Relaxed structures: P-3m1 CaMg2Bi2(0001) on F-43m InP(111)A

3 cells of CaMg2Bi2(0001) on 4 of InP(111)A, with [01-10] along [10-1]; the film is strained by +1.5% and +1.5% in the plane and −0.9% along its normal. The learned potential PET-MAD placed the film on the substrate, for up to three pairs of terminations. DFT then relaxed up to 6 Å on each side of the interface, with the rest of the substrate held and the rest of the film rigid, and the same atoms of each slab alone.

The interface (18 Bi, 9 Ca, 28 In, 18 Mg and 28 P atoms), relaxed in r2SCAN+rVV10:
101
Lattice="8.3241 0 0 4.162 7.2089 0 0 0 60.48" pbc="T T F"
In 2.091 1.187 7.896
P 10.403 6.005 8.975
P 4.055 2.339 9.191
P 8.444 2.329 9.183
P 6.247 6.134 9.195
In 6.249 3.601 9.708
In 10.407 3.769 10.117
In 8.472 7.127 10.122
In 12.339 7.119 10.119
P 6.243 3.603 12.402
P 2.084 3.61 12.647
P 4.159 7.205 12.646
P 8.328 7.207 12.648
In 2.081 1.202 13.416
In 6.243 1.202 13.416
In 4.162 4.806 13.416
In 8.324 4.806 13.416
P 2.081 1.202 15.965
P 6.243 1.202 15.965
P 4.162 4.806 15.965
P 8.324 4.806 15.965
In 4.162 2.403 16.814
In 8.324 2.403 16.814
In 6.243 6.007 16.814
In 10.405 6.007 16.814
P 4.162 2.403 19.363
P 8.324 2.403 19.363
P 6.243 6.007 19.363
P 10.405 6.007 19.363
In 0 0 20.212
In 4.162 0 20.212
In 2.081 3.604 20.212
In 6.243 3.604 20.212
P 0 0 22.761
P 4.162 0 22.761
P 2.081 3.604 22.761
P 6.243 3.604 22.761
In 2.081 1.202 23.611
In 6.243 1.202 23.611
In 4.162 4.806 23.611
In 8.324 4.806 23.611
P 2.119 1.122 26.157
P 6.289 1.276 26.158
P 4.075 4.811 26.156
P 8.33 4.804 26.168
In 4.157 2.404 26.967
In 8.428 2.4 27.022
In 6.192 5.911 27.016
In 10.355 6.1 27.024
P 8.564 2.274 29.561
P 4.153 2.405 29.596
P 6.012 5.851 29.555
P 10.405 6.287 29.563
In 6.449 3.438 30.242
In 10.426 3.872 30.246
In 8.081 7.103 30.231
Mg 4.176 7.208 30.781
Mg 4.144 2.408 32.342
Mg 8.304 4.809 32.887
Bi 2.704 0.022 33.053
Bi 6.927 2.351 33.061
Bi 2.8 4.84 33.066
Ca 5.526 0.07 34.921
Ca 1.426 2.37 34.922
Ca 5.476 4.771 34.92
Bi 8.305 4.806 36.727
Bi 12.466 7.208 36.719
Bi 4.142 2.403 36.782
Mg 6.919 2.4 37.723
Mg 11.081 4.803 37.723
Mg 6.919 7.206 37.723
Mg 4.143 2.397 39.703
Mg 8.305 4.8 39.703
Mg 12.467 7.203 39.703
Bi 6.918 2.399 40.676
Bi 11.08 4.802 40.676
Bi 6.918 7.205 40.676
Ca 9.693 2.399 42.503
Ca 5.531 4.802 42.503
Ca 9.693 7.205 42.503
Bi 4.143 2.4 44.328
Bi 8.305 4.803 44.328
Bi 12.467 7.206 44.328
Mg 6.919 2.4 45.301
Mg 11.081 4.803 45.301
Mg 6.919 7.206 45.301
Mg 4.143 2.397 47.282
Mg 8.305 4.8 47.282
Mg 12.467 7.203 47.282
Bi 6.918 2.399 48.254
Bi 11.08 4.802 48.254
Bi 6.918 7.205 48.254
Ca 9.697 2.401 50.092
Ca 5.535 4.803 50.092
Ca 9.697 7.206 50.092
Bi 4.141 2.4 52.034
Bi 8.303 4.803 52.034
Bi 12.465 7.206 52.034
Mg 6.914 2.401 52.602
Mg 11.076 4.804 52.602
Mg 6.914 7.207 52.602

The strained slab of P-3m1 CaMg2Bi2(0001) alone (18 Bi, 9 Ca and 18 Mg atoms), relaxed in r2SCAN+rVV10:
45
Lattice="8.3241 0 0 4.162 7.2089 0 0 0 33.6" pbc="T T F"
Mg 8.299 0.005 6.671
Mg 4.136 2.407 6.668
Mg 8.299 4.81 6.675
Bi 2.751 0.002 7.258
Bi 6.913 2.404 7.258
Bi 11.076 4.807 7.258
Ca 5.526 0.002 9.224
Ca 9.69 2.401 9.224
Ca 5.524 4.805 9.225
Bi 8.301 0.002 11.039
Bi 4.139 2.405 11.04
Bi 8.301 4.808 11.038
Mg 2.753 -0.001 12.023
Mg 6.915 2.402 12.023
Mg 11.077 4.805 12.023
Mg 4.14 2.4 14.003
Mg 8.302 4.803 14.003
Mg 12.464 7.205 14.003
Bi 6.915 2.401 14.976
Bi 11.077 4.804 14.976
Bi 6.915 7.207 14.976
Ca 9.689 2.402 16.803
Ca 5.527 4.805 16.803
Ca 9.689 7.208 16.803
Bi 4.14 2.402 18.628
Bi 8.302 4.805 18.628
Bi 12.464 7.208 18.628
Mg 2.753 -0.001 19.601
Mg 6.915 2.402 19.601
Mg 11.077 4.805 19.601
Mg 4.14 2.4 21.582
Mg 8.302 4.803 21.582
Mg 12.464 7.205 21.582
Bi 6.915 2.401 22.554
Bi 11.077 4.804 22.554
Bi 6.915 7.207 22.554
Ca 5.531 0 24.392
Ca 9.693 2.403 24.392
Ca 5.531 4.806 24.392
Bi 4.138 2.402 26.334
Bi 8.3 4.805 26.334
Bi 12.462 7.208 26.334
Mg 2.749 0 26.902
Mg 6.911 2.403 26.902
Mg 11.073 4.806 26.902

The interface (18 Bi, 9 Ca, 28 In, 18 Mg and 28 P atoms), relaxed in r2SCAN+rVV10:
101
Lattice="8.3241 0 0 4.162 7.2089 0 0 0 57.6" pbc="T T F"
P 4.209 2.432 6.788
P 8.28 2.431 6.785
P 6.242 5.951 6.785
In 0.385 0.223 7.886
In 3.786 0.215 7.879
In 2.081 3.165 7.885
In 6.245 3.604 7.861
P 6.245 3.603 10.422
P 10.407 3.626 10.395
P 8.344 7.197 10.394
P 12.468 7.197 10.396
In 6.243 1.217 11.246
In 4.178 4.798 11.246
In 8.311 4.798 11.245
In 2.082 1.201 11.261
P 2.081 1.202 13.801
P 6.243 1.202 13.801
P 4.162 4.806 13.801
P 8.324 4.806 13.801
In 4.162 2.403 14.651
In 8.324 2.403 14.651
In 6.243 6.007 14.651
In 10.405 6.007 14.651
P 4.162 2.403 17.2
P 8.324 2.403 17.2
P 6.243 6.007 17.2
P 10.405 6.007 17.2
In 0 0 18.049
In 4.162 0 18.049
In 2.081 3.604 18.049
In 6.243 3.604 18.049
P 0 0 20.598
P 4.162 0 20.598
P 2.081 3.604 20.598
P 6.243 3.604 20.598
In 2.081 1.202 21.448
In 6.243 1.202 21.448
In 4.162 4.806 21.448
In 8.324 4.806 21.448
P 2.081 1.202 23.996
P 6.243 1.202 23.996
P 4.162 4.806 23.996
P 8.324 4.806 23.996
In 8.335 2.401 24.716
In 4.15 2.402 24.866
In 6.248 6.006 24.887
In 10.414 5.998 24.869
P 8.273 2.512 27.186
P 4.182 2.449 27.409
P 6.325 6.016 27.503
P 10.49 5.956 27.5
In 8.402 0.2 28.077
In 4.29 0.083 28.321
In 2.005 3.428 28.305
In 6.283 3.551 28.479
Mg 11.08 5.665 30.279
Mg 6.24 6.048 30.374
P 8.519 0.53 30.687
Mg 6.464 2.234 30.909
Bi 9.484 2.97 31.206
Bi 8.78 7.046 31.314
Bi 4.744 4.334 31.988
Ca 3.419 2.013 33.427
Ca 7.607 4.653 33.405
Ca 11.841 6.878 33.399
Bi 6.264 2.109 35.171
Bi 10.378 4.525 35.221
Bi 6.226 6.938 35.248
Mg 9.012 2.122 36.195
Mg 4.85 4.525 36.195
Mg 9.012 6.928 36.195
Mg 6.236 2.119 38.175
Mg 10.399 4.522 38.175
Mg 6.236 6.925 38.175
Bi 9.012 2.12 39.148
Bi 4.85 4.523 39.148
Bi 9.012 6.926 39.148
Ca 3.462 2.121 40.975
Ca 7.624 4.524 40.975
Ca 11.786 6.927 40.975
Bi 6.237 2.121 42.8
Bi 10.399 4.524 42.8
Bi 6.237 6.927 42.8
Mg 9.012 2.122 43.773
Mg 4.85 4.525 43.773
Mg 9.012 6.928 43.773
Mg 6.236 2.119 45.754
Mg 10.399 4.522 45.754
Mg 6.236 6.925 45.754
Bi 9.012 2.12 46.727
Bi 4.85 4.523 46.727
Bi 9.012 6.926 46.727
Ca 3.466 2.122 48.564
Ca 7.628 4.525 48.564
Ca 11.79 6.928 48.564
Bi 6.234 2.121 50.507
Bi 10.396 4.524 50.507
Bi 6.234 6.927 50.507
Mg 9.008 2.122 51.074
Mg 4.846 4.525 51.074
Mg 9.008 6.928 51.074
